Relaxed structures from a DFT study of interstitial H in a stack of monoclinic HfO2(010) between Mo(110) electrodes with 5.6 more O per nm²

They can include metastable forms and reference structures, such as a clean host or a free molecule. Learned potentials proposed many of the starting structures, and made any amorphous part.

A periodic cell (HHf56Mo75O124), relaxed in r2SCAN:
256
Lattice="10.59 0 0 -1.6816 10.0883 0 -0.1836 -0.7258 30.254" pbc="T T T"
Mo 4.98 2.488 0.039
Mo 7.866 5.639 0.004
Mo 7.561 0.496 0.093
Mo 7.632 3.083 0.081
Mo -0.212 3.828 0.117
Mo -0.063 6.454 0.062
Mo 8.121 8.344 0.055
Mo 0.198 9.115 0.103
Mo 0.77 0.042 2.149
Mo 6.179 1.384 2.141
Mo 3.754 3.436 2.131
Mo 3.995 6.121 2.121
Mo 4.227 8.787 2.108
Mo 6.984 9.492 2.135
Mo 3.487 0.727 2.153
Mo 8.958 2.09 2.235
Mo 1.025 2.712 2.166
Mo 6.448 4.105 2.239
Mo 9.129 4.77 2.236
Mo 1.299 5.44 2.205
Mo 6.657 6.778 2.201
Mo -1.176 7.414 2.2
Mo 1.531 8.098 2.195
Mo 7.409 0.408 4.38
Mo 10.114 1.067 4.393
Mo 2.258 1.76 4.378
Mo 4.951 2.418 4.367
Mo 7.665 3.093 4.384
Mo -0.197 3.756 4.428
Mo 2.519 4.455 4.382
Mo 5.194 5.102 4.402
Mo 7.921 5.769 4.436
Mo 0.075 6.398 4.411
Mo 2.78 7.138 4.4
Mo 5.472 7.793 4.384
Mo 8.136 8.485 4.404
Mo 0.362 9.187 4.384
Mo 3.036 9.808 4.363
H -0.812 7.921 5.064
Mo 6.204 1.381 6.516
Mo 1.068 2.767 6.546
Mo 3.505 0.747 6.593
Mo 8.915 2.056 6.606
Mo 3.728 3.438 6.645
Mo 6.408 4.085 6.569
Mo 9.174 4.758 6.628
Mo 6.67 6.769 6.627
Mo 1.538 8.132 6.634
Mo 4.254 8.814 6.612
Mo 6.951 9.439 6.629
Mo 0.773 0.049 6.658
Mo 1.272 5.456 6.673
Mo 3.974 6.128 6.659
Mo -1.212 7.397 6.777
Mo 3.06 9.841 8.648
Mo 10.204 1.276 8.672
Mo 5.032 2.367 8.726
Mo 7.584 2.939 8.695
Mo 0.255 9.193 8.742
Mo 7.403 0.391 8.845
Mo 2.251 1.725 8.793
Mo 2.422 4.306 8.825
Mo 5.274 5.1 8.844
Mo 7.855 5.616 8.751
Mo -0.205 3.891 8.863
Mo 2.7 7.237 8.89
Mo 5.447 7.775 8.856
Mo 7.994 8.439 8.924
Mo 0.077 6.521 8.96
O 9.318 0.095 9.995
O 3.552 5.454 10.07
O 9.422 5.403 10.223
O -0.929 8.132 10.24
O -0.244 2.525 10.545
O 2.392 2.906 10.547
O 4.064 7.917 10.539
O 2.131 0.257 10.63
O 6.524 5.268 10.613
O 6.799 7.86 10.592
O 5.002 2.784 10.697
O 7.757 2.944 10.694
O 1.372 7.115 10.655
O 7.011 0.368 10.943
Hf 8.798 1.419 11.546
Hf 3.647 1.477 11.512
Hf 8.053 6.429 11.536
Hf 2.925 6.447 11.75
Hf 0.297 8.678 11.903
Hf 0.967 3.431 11.972
Hf 6.331 3.633 11.992
Hf 5.47 8.743 11.987
O 2.074 9.712 12.489
O 2.612 4.683 12.635
O 8.876 -0.304 12.697
O 7.965 4.803 12.75
O -1.176 7.357 12.887
O -0.412 2.244 13.06
O 2.252 2.193 13.055
O 4.889 2.292 13.123
O 6.762 7.304 13.125
O 4.122 7.387 13.099
O 7.548 2.294 13.16
O 1.492 7.354 13.176
O 0.068 4.75 13.318
O 5.297 4.824 13.352
O -0.647 9.758 13.403
O 6.295 -0.304 13.572
Hf 3.674 3.694 14.127
Hf 8.974 3.692 14.124
Hf 8.171 8.706 14.081
Hf 2.866 8.776 14.171
Hf 0.158 6.439 14.537
Hf 0.975 1.363 14.582
Hf 6.267 1.439 14.604
Hf 5.467 6.473 14.582
O 9.852 0.339 15.232
O 4.491 0.406 15.236
O 3.708 5.423 15.232
O 9.032 5.407 15.24
O 2.397 2.796 15.58
O 7.71 2.822 15.634
O -1.042 7.836 15.639
O 1.591 7.865 15.65
O 6.893 7.865 15.617
O -0.235 2.803 15.676
O 5.039 2.849 15.717
O 4.235 7.857 15.706
O 1.076 5.399 16.012
O 6.374 5.401 16.041
O 1.882 0.366 16.089
O 7.173 0.395 16.117
Hf 3.622 1.443 16.748
Hf 8.937 1.419 16.719
Hf 2.806 6.472 16.724
Hf 8.106 6.471 16.711
Hf 1.047 3.679 17.143
Hf 6.354 3.68 17.168
Hf 0.223 8.705 17.151
Hf 5.522 8.727 17.165
O 3.644 -0.313 17.825
O 8.949 -0.316 17.819
O 2.794 4.722 17.807
O 8.093 4.737 17.819
O -0.371 2.29 18.194
O 4.922 2.287 18.217
O -1.205 7.341 18.178
O 4.084 7.336 18.21
O 2.267 2.298 18.271
O 7.575 2.293 18.282
O 1.441 7.325 18.284
O 6.738 7.33 18.274
O 0.151 4.734 18.638
O 1.009 -0.325 18.669
O 6.3 -0.328 18.681
O 5.442 4.737 18.655
Hf 3.703 3.696 19.316
Hf 8.999 3.687 19.305
Hf 2.863 8.728 19.315
Hf 8.166 8.726 19.309
Hf 0.993 1.414 19.745
Hf 5.444 6.478 19.746
Hf 6.294 1.421 19.752
Hf 0.158 6.461 19.752
O 4.549 0.371 20.421
O 9.844 0.376 20.406
O 3.699 5.429 20.407
O 8.998 5.429 20.395
O 2.427 2.808 20.791
O 7.719 2.82 20.78
O 1.582 7.866 20.793
O 6.873 7.873 20.783
O -0.223 2.817 20.858
O 5.069 2.816 20.865
O -1.063 7.857 20.865
O 4.226 7.854 20.893
O 1.066 5.415 21.24
O 6.351 5.43 21.236
O 1.901 0.38 21.259
O 7.201 0.38 21.253
Hf 3.644 1.42 21.904
Hf 8.942 1.436 21.899
Hf 2.799 6.479 21.918
Hf 8.09 6.484 21.892
Hf 1.069 3.661 22.33
Hf 6.355 3.69 22.319
Hf 0.227 8.722 22.338
Hf 5.506 8.73 22.348
O 3.639 -0.301 23.04
O 8.938 -0.296 23.019
O 2.805 4.731 22.995
O 8.097 4.742 22.966
O -0.35 2.276 23.375
O 4.925 2.289 23.371
O 7.577 2.298 23.418
O 1.434 7.335 23.43
O 4.07 7.349 23.43
O 6.724 7.338 23.434
O -1.211 7.353 23.381
O 2.287 2.289 23.478
O 6.263 -0.301 23.823
O 0.162 4.731 23.803
O 5.446 4.731 23.825
O 1.031 -0.31 23.858
Hf 9.004 3.699 24.45
Hf 3.701 3.683 24.479
Hf 2.873 8.768 24.531
Hf 8.187 8.756 24.47
Hf 6.273 1.452 24.906
Hf 0.167 6.441 24.903
Hf 5.457 6.454 24.932
Hf 1.034 1.402 24.987
O 3.733 5.366 25.631
O 9.01 5.429 25.567
O 9.956 0.321 25.689
O 4.612 0.366 25.732
O 7.684 2.877 25.886
O 1.601 7.806 25.917
O 6.934 7.872 25.908
O -0.265 2.816 25.982
O 5.081 2.828 26.007
O 2.381 2.88 25.993
O -1.019 7.856 26.082
O 4.255 7.779 26.18
O 7.299 0.342 26.259
O 1.035 5.411 26.428
O 6.403 5.479 26.412
O 2.091 0.367 26.472
Hf 8.882 1.521 27.031
Hf 3.686 1.671 27.149
Hf 2.786 6.371 27.119
Hf 8.162 6.505 27.118
Hf 0.303 8.656 27.424
Hf 5.687 8.762 27.368
Hf 6.421 3.745 27.509
Hf 0.879 3.616 27.576
O 8.084 4.835 28.223
O 7.393 2.189 28.315
O 8.706 -0.09 28.384
O 1.971 7.804 28.445
O -0.456 2.234 28.485
O 2.172 2.35 28.515
O 4.726 3.062 28.497
O 2.137 4.95 28.536
O 6.804 7.384 28.482
O -0.884 7.209 28.645
O 3.948 0.483 28.836
O 4.215 6.066 28.82
O 1.103 -0.271 28.92
O 4.499 8.796 29.024
Mo 9.926 0.387 30.064
Mo 2.116 1.008 30.205
Mo 2.184 3.667 30.231
Mo 5.014 4.461 30.163
Mo 2.493 6.343 30.163
Mo 5.396 7.066 30.168
Mo 2.67 8.998 30.183

A periodic cell (HHf56Mo75O124), relaxed in r2SCAN:
256
Lattice="10.59 0 0 -1.6816 10.0883 0 -0.1836 -0.7258 30.254" pbc="T T T"
Mo 4.98 2.486 0.039
Mo 7.866 5.639 0.001
Mo 7.559 0.498 0.091
Mo 7.63 3.086 0.081
Mo -0.212 3.827 0.119
Mo -0.061 6.454 0.067
Mo 8.122 8.338 0.054
Mo 0.194 9.115 0.101
Mo 0.77 0.039 2.147
Mo 3.488 0.725 2.149
Mo 6.178 1.384 2.14
Mo 3.751 3.434 2.13
Mo 3.994 6.119 2.119
Mo 4.227 8.785 2.107
Mo 6.982 9.491 2.132
Mo 8.958 2.09 2.234
Mo 1.027 2.712 2.166
Mo 6.449 4.104 2.238
Mo 9.128 4.773 2.238
Mo 1.295 5.444 2.212
Mo 6.656 6.779 2.2
Mo -1.177 7.417 2.213
Mo 1.535 8.095 2.189
Mo 7.408 0.407 4.381
Mo 10.109 1.078 4.383
Mo 2.256 1.754 4.38
Mo 4.948 2.418 4.367
Mo 7.663 3.092 4.383
Mo -0.197 3.765 4.431
Mo 2.516 4.456 4.381
Mo 5.195 5.1 4.399
Mo 7.929 5.772 4.44
Mo 0.054 6.428 4.424
Mo 2.781 7.135 4.399
Mo 5.472 7.792 4.384
Mo 8.138 8.463 4.388
Mo 0.371 9.157 4.361
Mo 3.038 9.806 4.362
H -1.006 8.704 5.504
Mo 6.204 1.379 6.517
Mo 1.068 2.772 6.546
Mo 3.507 0.743 6.588
Mo 8.916 2.056 6.605
Mo 3.731 3.435 6.645
Mo 6.408 4.085 6.568
Mo 9.173 4.751 6.63
Mo 6.672 6.766 6.624
Mo 1.543 8.132 6.631
Mo 4.253 8.81 6.614
Mo 6.941 9.437 6.634
Mo 0.782 0.071 6.687
Mo 1.276 5.459 6.669
Mo 3.972 6.128 6.657
Mo -1.206 7.372 6.761
Mo 10.197 1.285 8.679
Mo 5.027 2.363 8.725
Mo 7.586 2.936 8.695
Mo 0.258 9.186 8.745
Mo 3.065 9.84 8.651
Mo 7.404 0.392 8.844
Mo 2.256 1.728 8.799
Mo 2.423 4.306 8.825
Mo 5.277 5.101 8.846
Mo 7.857 5.617 8.751
Mo -0.199 3.89 8.864
Mo 2.696 7.235 8.89
Mo 5.45 7.765 8.857
Mo 7.992 8.434 8.922
Mo 0.08 6.518 8.954
O 9.322 0.09 9.998
O 3.554 5.454 10.071
O 9.424 5.404 10.222
O -0.93 8.132 10.24
O -0.243 2.526 10.549
O 4.063 7.92 10.537
O 2.136 0.256 10.624
O 2.393 2.908 10.551
O 6.527 5.268 10.612
O 6.799 7.86 10.593
O 5.003 2.787 10.696
O 7.757 2.944 10.694
O 1.372 7.117 10.658
O 7.012 0.367 10.942
Hf 8.799 1.418 11.547
Hf 3.65 1.479 11.512
Hf 8.056 6.43 11.535
Hf 2.925 6.448 11.75
Hf 0.297 8.678 11.903
Hf 0.967 3.432 11.974
Hf 6.332 3.633 11.993
Hf 5.47 8.743 11.988
O 2.073 9.713 12.49
O 2.611 4.685 12.637
O 8.874 -0.303 12.699
O 7.967 4.804 12.75
O -1.175 7.358 12.887
O -0.411 2.245 13.061
O 2.253 2.194 13.056
O 4.89 2.292 13.123
O 6.763 7.305 13.125
O 4.123 7.387 13.098
O 7.548 2.295 13.16
O 1.492 7.355 13.177
O 0.068 4.751 13.319
O 5.297 4.824 13.352
O -0.648 9.759 13.402
O 6.294 -0.303 13.572
Hf 3.674 3.695 14.127
Hf 8.974 3.693 14.124
Hf 8.171 8.706 14.082
Hf 2.865 8.776 14.171
Hf 0.158 6.44 14.538
Hf 0.975 1.364 14.583
Hf 6.267 1.439 14.604
Hf 5.467 6.473 14.582
O 9.852 0.339 15.233
O 4.492 0.407 15.237
O 3.708 5.423 15.233
O 9.032 5.407 15.241
O 2.397 2.796 15.581
O 7.71 2.822 15.635
O -1.042 7.837 15.639
O 6.893 7.866 15.617
O -0.235 2.804 15.676
O 5.039 2.849 15.717
O 1.591 7.866 15.65
O 4.236 7.857 15.706
O 1.076 5.399 16.012
O 6.375 5.402 16.041
O 1.883 0.367 16.089
O 7.173 0.395 16.117
Hf 3.622 1.444 16.748
Hf 8.937 1.419 16.719
Hf 2.806 6.472 16.724
Hf 8.106 6.471 16.712
Hf 1.047 3.679 17.144
Hf 6.354 3.68 17.169
Hf 0.223 8.705 17.152
Hf 5.522 8.728 17.165
O 3.643 -0.313 17.825
O 8.949 -0.315 17.82
O 2.794 4.722 17.807
O 8.092 4.737 17.82
O -0.371 2.29 18.195
O 4.922 2.288 18.217
O -1.205 7.341 18.178
O 4.084 7.336 18.21
O 2.267 2.298 18.271
O 7.575 2.293 18.282
O 1.44 7.326 18.284
O 6.738 7.33 18.275
O 0.151 4.734 18.638
O 1.009 -0.325 18.67
O 6.299 -0.328 18.681
O 5.442 4.737 18.656
Hf 3.702 3.696 19.316
Hf 8.999 3.687 19.305
Hf 2.863 8.728 19.315
Hf 8.165 8.726 19.309
Hf 0.992 1.414 19.745
Hf 5.444 6.478 19.746
Hf 6.293 1.421 19.752
Hf 0.158 6.461 19.752
O 4.549 0.371 20.422
O 9.844 0.376 20.407
O 3.699 5.429 20.407
O 8.998 5.43 20.395
O 2.427 2.808 20.791
O 7.718 2.82 20.78
O 1.581 7.866 20.793
O 6.873 7.873 20.784
O -0.224 2.818 20.859
O 5.069 2.816 20.865
O -1.063 7.857 20.866
O 4.226 7.854 20.893
O 1.065 5.415 21.24
O 6.351 5.43 21.236
O 1.9 0.38 21.259
O 7.201 0.38 21.253
Hf 3.644 1.42 21.904
Hf 8.941 1.436 21.899
Hf 2.798 6.479 21.919
Hf 8.089 6.484 21.893
Hf 1.068 3.662 22.331
Hf 6.354 3.69 22.319
Hf 0.227 8.722 22.339
Hf 5.506 8.73 22.348
O 3.638 -0.301 23.04
O 8.937 -0.295 23.019
O 2.805 4.731 22.995
O 8.097 4.742 22.965
O -0.351 2.276 23.375
O 4.924 2.289 23.371
O 7.576 2.298 23.418
O 1.433 7.335 23.43
O 4.069 7.349 23.43
O 6.723 7.338 23.434
O -1.212 7.354 23.381
O 2.286 2.289 23.478
O 6.262 -0.301 23.823
O 0.162 4.731 23.804
O 5.445 4.731 23.825
O 1.03 -0.31 23.859
Hf 9.003 3.699 24.45
Hf 3.7 3.682 24.479
Hf 2.872 8.768 24.531
Hf 8.185 8.756 24.471
Hf 6.272 1.452 24.906
Hf 0.166 6.441 24.903
Hf 5.456 6.454 24.931
Hf 1.032 1.401 24.987
O 3.731 5.366 25.63
O 9.008 5.43 25.566
O 9.955 0.321 25.69
O 4.611 0.366 25.732
O 7.683 2.877 25.885
O 1.6 7.806 25.917
O 6.933 7.872 25.908
O -0.266 2.816 25.981
O 5.08 2.829 26.008
O 2.38 2.88 25.994
O -1.02 7.855 26.084
O 4.254 7.779 26.18
O 7.298 0.342 26.259
O 1.032 5.411 26.43
O 6.401 5.48 26.413
O 2.09 0.367 26.472
Hf 8.88 1.522 27.031
Hf 3.685 1.671 27.15
Hf 2.785 6.37 27.119
Hf 8.161 6.505 27.118
Hf 0.301 8.657 27.425
Hf 5.686 8.763 27.367
Hf 6.419 3.745 27.509
Hf 0.877 3.615 27.576
O 8.084 4.834 28.221
O 7.391 2.189 28.315
O 8.704 -0.09 28.385
O 1.968 7.803 28.446
O -0.458 2.236 28.485
O 2.17 2.348 28.515
O 4.724 3.062 28.498
O 2.139 4.946 28.534
O 6.803 7.386 28.482
O -0.887 7.208 28.648
O 3.948 0.483 28.834
O 4.214 6.066 28.819
O 1.1 -0.271 28.919
O 4.497 8.795 29.023
Mo 9.924 0.386 30.064
Mo 2.112 1.008 30.206
Mo 2.183 3.667 30.231
Mo 5.014 4.462 30.163
Mo 2.491 6.34 30.162
Mo 5.395 7.065 30.166
Mo 2.671 8.997 30.181

A periodic cell (HHf56Mo75O124), relaxed in r2SCAN:
256
Lattice="10.59 0 0 -1.6816 10.0883 0 -0.1836 -0.7258 30.254" pbc="T T T"
Mo 4.973 2.482 0.041
Mo 7.857 5.633 0
Mo 7.56 0.493 0.092
Mo 7.631 3.085 0.082
Mo -0.209 3.83 0.116
Mo -0.065 6.457 0.061
Mo 8.123 8.345 0.051
Mo 0.192 9.112 0.107
Mo 0.771 0.044 2.149
Mo 6.174 1.382 2.14
Mo 3.75 3.432 2.131
Mo 3.994 6.12 2.117
Mo 4.225 8.785 2.11
Mo 6.983 9.498 2.136
Mo 3.479 0.717 2.163
Mo 8.957 2.093 2.231
Mo 1.025 2.712 2.17
Mo 6.441 4.1 2.234
Mo 9.133 4.771 2.236
Mo 1.301 5.442 2.203
Mo 6.659 6.782 2.202
Mo -1.184 7.413 2.201
Mo 1.529 8.101 2.195
Mo 7.409 0.408 4.38
Mo 10.111 1.075 4.393
Mo 2.252 1.748 4.379
Mo 4.947 2.414 4.367
Mo 7.661 3.087 4.382
Mo -0.2 3.764 4.43
Mo 2.523 4.452 4.382
Mo 5.185 5.101 4.401
Mo 7.882 5.738 4.421
Mo 0.118 6.423 4.404
Mo 2.786 7.14 4.398
Mo 5.469 7.796 4.386
Mo 8.162 8.529 4.402
Mo 0.316 9.141 4.413
Mo 3.024 9.809 4.363
H 9.078 7.04 4.995
Mo 6.204 1.383 6.516
Mo 1.068 2.767 6.544
Mo 0.776 0.043 6.65
Mo 3.501 0.748 6.593
Mo 8.917 2.062 6.609
Mo 3.73 3.439 6.644
Mo 6.403 4.085 6.567
Mo 9.175 4.757 6.636
Mo 6.663 6.777 6.634
Mo 1.531 8.136 6.626
Mo 4.25 8.817 6.612
Mo 6.957 9.448 6.628
Mo 1.277 5.463 6.67
Mo 3.971 6.13 6.662
Mo -1.187 7.433 6.768
Mo 3.062 9.845 8.648
Mo 10.207 1.29 8.678
Mo 5.031 2.369 8.726
Mo 7.582 2.946 8.696
Mo 7.858 5.618 8.747
Mo 0.259 9.199 8.746
Mo 7.407 0.393 8.842
Mo 2.249 1.733 8.793
Mo 2.419 4.312 8.827
Mo 5.28 5.101 8.844
Mo -0.199 3.9 8.864
Mo 2.701 7.24 8.89
Mo 5.453 7.78 8.857
Mo 8.001 8.444 8.922
Mo 0.079 6.535 8.96
O 9.324 0.097 9.995
O 3.555 5.456 10.069
O 9.427 5.411 10.222
O -0.928 8.136 10.242
O -0.248 2.532 10.545
O 2.393 2.909 10.547
O 4.069 7.915 10.541
O 2.131 0.26 10.632
O 6.528 5.272 10.615
O 6.802 7.864 10.59
O 5 2.792 10.697
O 7.757 2.945 10.694
O 1.374 7.121 10.658
O 7.015 0.368 10.942
Hf 8.799 1.419 11.546
Hf 3.649 1.479 11.511
Hf 8.056 6.431 11.534
Hf 2.927 6.448 11.749
Hf 0.3 8.68 11.904
Hf 0.968 3.433 11.972
Hf 6.333 3.635 11.991
Hf 5.473 8.744 11.987
O 2.077 9.714 12.49
O 2.614 4.685 12.636
O 8.879 -0.303 12.698
O 7.969 4.805 12.75
O -1.173 7.358 12.888
O -0.409 2.245 13.06
O 2.255 2.195 13.055
O 4.891 2.292 13.123
O 6.765 7.305 13.124
O 4.125 7.386 13.099
O 7.55 2.296 13.16
O 1.495 7.355 13.178
O 0.07 4.751 13.319
O 5.299 4.824 13.353
O -0.645 9.759 13.406
O 6.297 -0.304 13.572
Hf 3.675 3.695 14.126
Hf 8.976 3.693 14.124
Hf 8.173 8.706 14.082
Hf 2.868 8.776 14.171
Hf 0.16 6.44 14.537
Hf 0.977 1.364 14.582
Hf 6.269 1.44 14.604
Hf 5.469 6.474 14.582
O 9.854 0.339 15.233
O 4.493 0.406 15.237
O 3.71 5.422 15.233
O 9.034 5.407 15.241
O 2.398 2.796 15.58
O 7.712 2.822 15.635
O -1.041 7.836 15.64
O 6.895 7.865 15.617
O -0.234 2.804 15.676
O 5.04 2.849 15.717
O 1.593 7.866 15.651
O 4.237 7.857 15.707
O 1.078 5.399 16.012
O 6.376 5.401 16.041
O 1.884 0.367 16.09
O 7.174 0.395 16.117
Hf 3.623 1.443 16.748
Hf 8.938 1.419 16.719
Hf 2.808 6.471 16.724
Hf 8.107 6.47 16.711
Hf 1.049 3.678 17.143
Hf 6.355 3.68 17.168
Hf 0.225 8.705 17.151
Hf 5.523 8.727 17.165
O 3.645 -0.313 17.825
O 8.951 -0.316 17.82
O 2.795 4.721 17.807
O 8.094 4.736 17.82
O -0.369 2.289 18.195
O 4.924 2.287 18.217
O -1.204 7.34 18.179
O 4.085 7.335 18.21
O 2.268 2.297 18.271
O 7.576 2.292 18.283
O 1.442 7.325 18.285
O 6.739 7.329 18.275
O 0.152 4.733 18.638
O 1.01 -0.326 18.67
O 6.301 -0.329 18.682
O 5.443 4.736 18.656
Hf 3.704 3.695 19.316
Hf 9 3.686 19.305
Hf 2.864 8.726 19.315
Hf 8.167 8.725 19.31
Hf 0.994 1.413 19.745
Hf 5.445 6.477 19.746
Hf 6.295 1.42 19.752
Hf 0.159 6.46 19.752
O 4.55 0.37 20.422
O 9.845 0.375 20.407
O 3.7 5.428 20.407
O 8.999 5.428 20.395
O 2.427 2.806 20.791
O 7.719 2.819 20.78
O 1.583 7.865 20.793
O 6.874 7.872 20.784
O -0.223 2.816 20.859
O 5.07 2.815 20.865
O -1.062 7.856 20.866
O 4.227 7.853 20.893
O 1.066 5.414 21.24
O 6.352 5.429 21.236
O 1.902 0.378 21.258
O 7.202 0.378 21.253
Hf 3.644 1.419 21.904
Hf 8.942 1.434 21.9
Hf 2.799 6.478 21.919
Hf 8.09 6.482 21.893
Hf 1.069 3.66 22.331
Hf 6.355 3.688 22.319
Hf 0.228 8.721 22.339
Hf 5.507 8.728 22.348
O 3.638 -0.303 23.041
O 8.938 -0.297 23.02
O 2.806 4.729 22.994
O 8.098 4.74 22.965
O -0.351 2.274 23.376
O 4.925 2.287 23.37
O 7.577 2.297 23.418
O 1.434 7.333 23.43
O 4.07 7.347 23.429
O 6.724 7.337 23.435
O -1.211 7.352 23.381
O 2.286 2.287 23.477
O 6.262 -0.303 23.822
O 0.163 4.729 23.805
O 5.446 4.729 23.824
O 1.03 -0.311 23.858
Hf 3.7 3.68 24.479
Hf 9.003 3.698 24.451
Hf 2.873 8.765 24.531
Hf 8.187 8.754 24.472
Hf 6.272 1.45 24.906
Hf 0.167 6.439 24.904
Hf 5.456 6.452 24.931
Hf 1.032 1.401 24.988
O 3.731 5.365 25.629
O 9.008 5.429 25.566
O 9.956 0.319 25.69
O 4.612 0.364 25.732
O 7.682 2.875 25.885
O 1.601 7.804 25.917
O 6.933 7.87 25.908
O -0.267 2.815 25.984
O 5.08 2.827 26.007
O 2.38 2.878 25.991
O -1.019 7.855 26.083
O 4.254 7.777 26.178
O 7.3 0.338 26.256
O 1.03 5.411 26.433
O 6.401 5.477 26.413
O 2.091 0.364 26.47
Hf 8.88 1.518 27.032
Hf 3.683 1.671 27.147
Hf 2.786 6.368 27.12
Hf 8.16 6.504 27.118
Hf 0.303 8.655 27.426
Hf 5.685 8.76 27.369
Hf 6.418 3.742 27.51
Hf 0.871 3.616 27.581
O 8.084 4.833 28.221
O 7.389 2.184 28.315
O 8.703 -0.093 28.384
O 1.972 7.801 28.444
O -0.458 2.225 28.489
O 2.166 2.346 28.512
O 4.723 3.059 28.498
O 2.142 4.943 28.534
O 6.801 7.381 28.482
O -0.892 7.211 28.646
O 3.94 0.479 28.832
O 4.215 6.067 28.82
O 1.103 -0.273 28.92
O 4.495 8.793 29.024
Mo 9.924 0.382 30.066
Mo 2.123 1.004 30.2
Mo 2.183 3.662 30.228
Mo 5.017 4.461 30.161
Mo 2.487 6.343 30.163
Mo 5.391 7.068 30.168
Mo 2.667 8.999 30.183
